Relaxed surfaces of Sr3Sc2O6 (R-3c)

Miller indices refer to the conventional cell with roughly a = 9.8 Å, c = 11.2 Å. A slab's termination, or an adsorbate's site, needn't be the most stable one. Unless it was free, the lattice is the bulk crystal's, which may come from another functional.

A (11-20) slab (36 O, 12 Sc and 18 Sr atoms), relaxed in r2SCAN+rVV10:
66
Lattice="6.7727 0 0 -0.6101 9.3399 0 0 0 28.745" pbc="T T F"
Sr 0.841 0.606 7.906
Sr 2.241 4.064 7.906
O 0.181 6.028 7.955
O 2.29 7.982 7.955
Sr 4.622 7.005 8.337
O 2.998 1.875 8.569
O 0.083 2.795 8.569
O 5.458 0.217 8.843
O 4.396 4.453 8.843
Sc 4.927 2.335 9.432
Sc 6.387 4.693 9.374
Sc 1.236 7.005 9.445
Sc 2.857 9.317 9.374
O 1.62 4.962 10.089
O 0.851 9.048 10.089
O 6.073 6.487 10.46
O 3.171 7.523 10.46
Sr 1.541 2.335 10.845
O 4.038 1.197 11.018
O 5.816 3.473 11.018
Sr 3.794 5.3 11.288
Sr 5.45 8.71 11.288
Sr 0.396 5.316 12.56
Sr 2.075 8.693 12.56
O 0.603 1.207 12.778
O 2.478 3.463 12.778
Sr 4.927 2.335 13.011
O 2.73 6.503 13.442
O -0.259 7.507 13.442
O 5.035 4.983 13.708
O 4.209 9.027 13.708
Sc 0 0 14.372
Sc 1.541 2.335 14.38
Sc 3.081 4.67 14.372
Sc 4.622 7.005 14.365
O 1.954 0.313 15.037
O 1.128 4.357 15.037
O 6.421 1.833 15.303
O 3.433 2.837 15.303
Sr 1.236 7.005 15.734
O 3.685 5.877 15.967
O 5.559 8.133 15.967
Sr 4.087 0.646 16.185
Sr 5.766 4.024 16.185
Sr 0.713 0.63 17.457
Sr 2.368 4.04 17.457
O 0.347 5.867 17.727
O 2.125 8.143 17.727
Sr 4.622 7.005 17.9
O 2.992 1.817 18.285
O 0.09 2.853 18.285
O 5.312 0.292 18.656
O 4.542 4.378 18.656
Sc 4.927 2.335 19.3
Sc 1.236 7.005 19.313
Sc 3.306 0.023 19.371
Sc -0.225 4.647 19.371
O 1.766 4.887 19.902
O 0.705 9.123 19.902
O 6.079 6.545 20.176
O 3.164 7.465 20.176
Sr 1.541 2.335 20.408
O 3.873 1.358 20.79
O 5.981 3.312 20.79
Sr 3.922 5.276 20.839
Sr 5.322 8.734 20.839

A (12-32) slab (48 O, 16 Sc and 24 Sr atoms), relaxed in r2SCAN+rVV10:
88
Lattice="9.3598 0 0 -0.4415 11.8972 0 0 0 26.6656" pbc="T T F"
O 7.099 8.802 7.941
O 8.112 6.097 8.033
Sc 6.288 6.91 8.031
Sr 8.833 10.615 8.199
O 4.569 5.956 8.255
Sr 1.486 5.611 8.53
O 0.921 8.699 8.539
O 0.523 3.451 8.9
Sr 4.709 3.651 8.863
O 6.845 2.749 8.999
Sc 8.533 1.79 9.124
Sc 8.565 7.768 9.11
O 1.142 0.694 9.32
O 7.241 11.86 9.522
Sr 2.864 11.607 9.706
O 6.629 7.156 10.034
O 3.493 9.098 10.045
Sr 6.036 9.741 9.983
Sr 7.872 4.707 10.18
Sc 1.558 2.604 10.379
O 2.685 4.586 10.377
O 3.653 1.966 10.475
O 0.435 6.773 10.477
Sc 1.406 8.707 10.533
O 8.644 9.335 10.543
Sr 4.346 6.637 10.741
O 8.893 2.183 11.078
O 5.615 4.294 11.173
Sr 6.253 1.558 11.277
O 1.753 10.584 11.639
Sr 8.832 11.522 11.589
O 4.725 11.329 11.671
Sc 3.751 3.614 11.878
Sc 3.595 9.597 12.047
Sr 7.677 7.741 12.328
O 2.41 7.927 12.333
O 5.458 8.761 12.401
O 1.94 2.929 12.531
Sr 1.355 5.715 12.504
O 8.1 4.952 12.636
O 3.94 5.276 13.108
Sr 3.208 0.649 13.188
Sc 6.011 4.577 13.228
O 7.342 0.574 13.321
O 4.932 2.695 13.344
Sc 5.821 10.589 13.438
Sr 9.066 2.62 13.477
O 7.893 9.89 13.558
O 3.732 10.214 14.029
O 0.974 0.34 14.134
Sr 1.118 9.451 14.162
O 6.375 6.405 14.265
O 0.063 7.239 14.332
Sr 4.155 7.425 14.338
Sc 8.237 5.569 14.619
Sc 8.081 11.552 14.788
O 7.107 3.837 14.995
O 0.719 4.582 15.027
Sr 3 3.644 15.076
Sr 6.021 1.711 15.389
O 6.218 10.872 15.493
O 3.381 1.086 15.588
Sr 7.487 8.529 15.925
O 3.189 5.831 16.123
Sc 1.067 6.459 16.132
O 8.621 1.303 16.191
O 2.038 8.393 16.189
Sc 1.356 0.665 16.287
O -0.212 10.58 16.289
Sr 3.961 10.459 16.485
O 8.339 6.068 16.621
O 5.203 8.01 16.632
Sr 5.797 5.425 16.683
Sr 8.969 3.559 16.959
O 4.592 3.306 17.144
O 1.772 2.575 17.346
Sc 3.741 1.479 17.542
Sc 3.267 7.398 17.555
O 5.429 0.52 17.667
Sr 7.123 11.515 17.803
O 1.95 11.715 17.765
O 1.552 6.467 18.127
Sr 0.987 9.555 18.136
O 7.263 9.21 18.41
Sr 2.999 4.551 18.467
Sc 5.544 8.257 18.635
O 3.721 9.069 18.632
O 4.733 6.365 18.724

A (10-11) slab (48 O, 16 Sc and 24 Sr atoms), relaxed in r2SCAN+rVV10:
88
Lattice="6.7727 0 0 0.6101 13.5316 0 0 0 28.9165" pbc="T T F"
Sc 7.095 13.254 7.504
O 4.989 7.88 8.096
O 5.145 0.847 8.18
O 1.388 0.16 8.331
Sr 2.967 8.695 8.375
O 7.046 11.66 8.531
Sr 2.946 1.949 8.586
O 0.242 4.665 8.683
O 3.897 10.949 9.063
O 3.667 4.238 9.152
Sr 6.265 9.437 9.318
Sc 1.863 5.336 9.386
O 1.339 7.25 9.428
Sc 2.189 11.863 9.444
Sr 6.106 2.771 9.571
Sr 5.39 6.216 9.665
Sr 5.382 12.838 10.331
O 1.688 10.084 10.446
O 1.519 2.821 10.53
O 4.046 1.555 10.867
O 4.255 8.346 10.897
Sc 3.337 3.589 11.128
Sc 3.654 10.266 11.119
O 3 12.365 11.251
O 2.491 5.416 11.427
O 5.595 10.621 11.729
O 5.324 3.772 11.799
Sr 1.831 7.737 11.774
Sr 1.663 1.003 12.078
O 6.009 0.016 12.39
O 6.238 6.822 12.42
Sc 5.25 8.666 12.732
Sc 4.952 1.927 12.757
Sr 0.658 4.393 12.79
Sr 0.996 11.173 12.76
O 3.08 2.92 13.109
O 3.301 9.798 13.057
Sr 4.073 5.383 13.615
O 6.838 2.241 13.848
O 7.105 9.058 13.794
Sr 4.427 12.077 13.754
O 1.967 6.494 14.309
O 2.29 13.159 14.316
Sc 6.785 7.099 14.425
Sc 6.456 0.305 14.492
O 4.5 0.91 14.607
O 4.787 7.777 14.6
O 6.402 5.163 15.069
O 6.745 11.877 15.123
Sr 2.65 8.859 15.162
Sr 2.395 2.021 15.302
O 3.388 4.484 15.808
O 3.777 11.137 15.86
Sr 5.809 3.011 16.127
Sc 1.515 5.477 16.159
Sr 6.082 9.762 16.157
Sc 1.828 12.27 16.185
O 0.229 0.582 16.497
O 0.459 7.388 16.526
Sr 4.805 6.401 16.839
O 1.144 3.632 17.118
Sr 5.247 13.198 17.143
O 1.483 10.315 17.187
O 3.977 1.988 17.49
O 4.078 8.57 17.665
Sc 3.13 3.815 17.788
Sc 3.424 10.67 17.798
O 2.422 5.849 18.05
O 2.823 12.589 18.019
O 4.949 4.583 18.386
O 5.389 10.852 18.471
Sr 1.696 8.098 18.585
Sr 1.078 1.188 19.251
Sr 0.362 4.633 19.346
O 5.128 0.154 19.489
Sc 4.604 2.068 19.53
Sc 4.889 9.072 19.473
Sr 0.813 11.499 19.599
O 2.8 3.166 19.764
O 3.181 9.987 19.853
O 6.226 2.739 20.233
Sr 3.521 5.455 20.33
O 6.804 9.276 20.385
Sr 4.11 12.24 20.542
O 5.08 7.244 20.585
O 1.323 6.557 20.736
O 2.089 13.055 20.82
Sc 6.755 7.682 21.412

A (11-20) slab (60 O, 20 Sc and 30 Sr atoms), relaxed in r2SCAN+rVV10 with the first 40 atoms held:
110
Lattice="6.7727 0 0 -0.6101 9.3399 0 0 0 38.5363" pbc="T T F"
O 1.959 0.311 15.025
O 1.122 4.359 15.025
O 6.427 1.831 15.314
O 3.427 2.839 15.314
Sr 1.236 7.005 15.714
O 3.679 5.879 15.967
O 5.565 8.131 15.967
Sr 4.109 0.64 16.149
Sr 5.745 4.03 16.149
Sr 0.723 0.64 17.491
Sr 2.358 4.03 17.491
O 0.293 5.879 17.674
O 2.178 8.131 17.674
Sr 4.622 7.005 17.926
O 3.041 1.831 18.327
O 0.041 2.839 18.327
O 5.345 0.311 18.615
O 4.509 4.359 18.615
Sc 3.386 0 19.268
Sc 4.927 2.335 19.268
Sc -0.305 4.67 19.268
Sc 1.236 7.005 19.268
O 1.654 4.981 19.921
O 0.817 9.029 19.921
O 6.122 6.501 20.21
O 3.122 7.509 20.21
Sr 1.541 2.335 20.61
O 3.984 1.209 20.862
O 5.87 3.461 20.862
Sr 3.804 5.31 21.045
Sr 5.439 8.7 21.045
Sr 0.418 5.31 22.387
Sr 2.053 8.7 22.387
O 0.598 1.209 22.57
O 2.483 3.461 22.57
Sr 4.927 2.335 22.822
O 2.736 6.501 23.222
O -0.264 7.509 23.222
O 5.04 4.981 23.511
O 4.204 9.029 23.511
Sr 0.842 0.605 7.908
Sr 2.239 4.065 7.908
O 0.185 6.026 7.955
O 2.287 7.984 7.955
Sr 4.622 7.005 8.337
O 2.998 1.876 8.568
O 0.083 2.794 8.568
O 5.457 0.217 8.843
O 4.397 4.453 8.843
Sc 4.927 2.335 9.429
Sc 6.387 4.692 9.374
Sc 1.236 7.005 9.446
Sc 2.857 9.318 9.374
O 1.62 4.962 10.093
O 0.851 9.048 10.093
O 6.071 6.487 10.458
O 3.172 7.523 10.458
Sr 1.541 2.335 10.846
O 4.037 1.197 11.018
O 5.817 3.473 11.018
Sr 3.795 5.301 11.291
Sr 5.449 8.708 11.291
Sr 0.393 5.315 12.557
Sr 2.078 8.695 12.557
O 0.597 1.211 12.78
O 2.484 3.458 12.78
Sr 4.927 2.335 13.004
O 2.732 6.503 13.437
O -0.261 7.507 13.437
O 5.034 4.979 13.714
O 4.21 9.031 13.714
Sc 1.541 2.335 14.38
Sc 3.074 4.672 14.378
Sc 4.622 7.005 14.372
Sc -0.603 9.338 14.378
Sc 6.765 0.002 24.158
Sc 1.541 2.335 24.164
Sc 3.088 4.668 24.158
Sc 4.622 7.005 24.156
O 1.953 0.309 24.822
O 1.128 4.361 24.822
O 6.423 1.833 25.099
O 3.431 2.837 25.099
Sr 1.236 7.005 25.532
O 3.679 5.881 25.757
O 5.565 8.128 25.757
Sr 4.085 0.645 25.979
Sr 5.769 4.025 25.979
Sr 0.714 0.631 27.245
Sr 2.368 4.039 27.245
O 0.346 5.866 27.518
O 2.125 8.143 27.518
Sr 4.622 7.005 27.691
O 2.99 1.817 28.078
O 0.091 2.853 28.078
O 5.312 0.292 28.443
O 4.542 4.378 28.443
Sc 4.927 2.335 29.09
Sc 1.236 7.005 29.107
Sc 3.305 0.022 29.162
Sc -0.224 4.648 29.162
O 1.765 4.887 29.693
O 0.706 9.123 29.693
O 6.079 6.545 29.968
O 3.164 7.464 29.968
Sr 1.541 2.335 30.199
O 3.876 1.356 30.581
O 5.978 3.314 30.581
Sr 3.923 5.275 30.628
Sr 5.321 8.735 30.628
